Relaxed crystal structures

Sc3Te4 (R3m), relaxed in rev-vdW-DF2:
{"group": "R3m", "cell": {"a": 4.107, "c": 40.796}, "sites": [["Sc", "3a", 0, 0, 0], ["Sc", "3a", 0, 0, 0.089], ["Sc", "3a", 0, 0, 0.5104], ["Te", "3a", 0, 0, 0.2155], ["Te", "3a", 0, 0, 0.3799], ["Te", "3a", 0, 0, 0.6293], ["Te", "3a", 0, 0, 0.7983]]}
